Relaxed crystal structures

NiIrO4 (Cmmm), relaxed in r2SCANh:
{"group": "Cmmm", "cell": {"a": 6.191, "b": 6.447, "c": 3.068}, "sites": [["Ni", "2a", 0, 0, 0], ["Ir", "2c", 0.5, 0, 0.5], ["O", "4h", 0.2052, 0, 0.5], ["O", "4i", 0, 0.3086, 0]]}
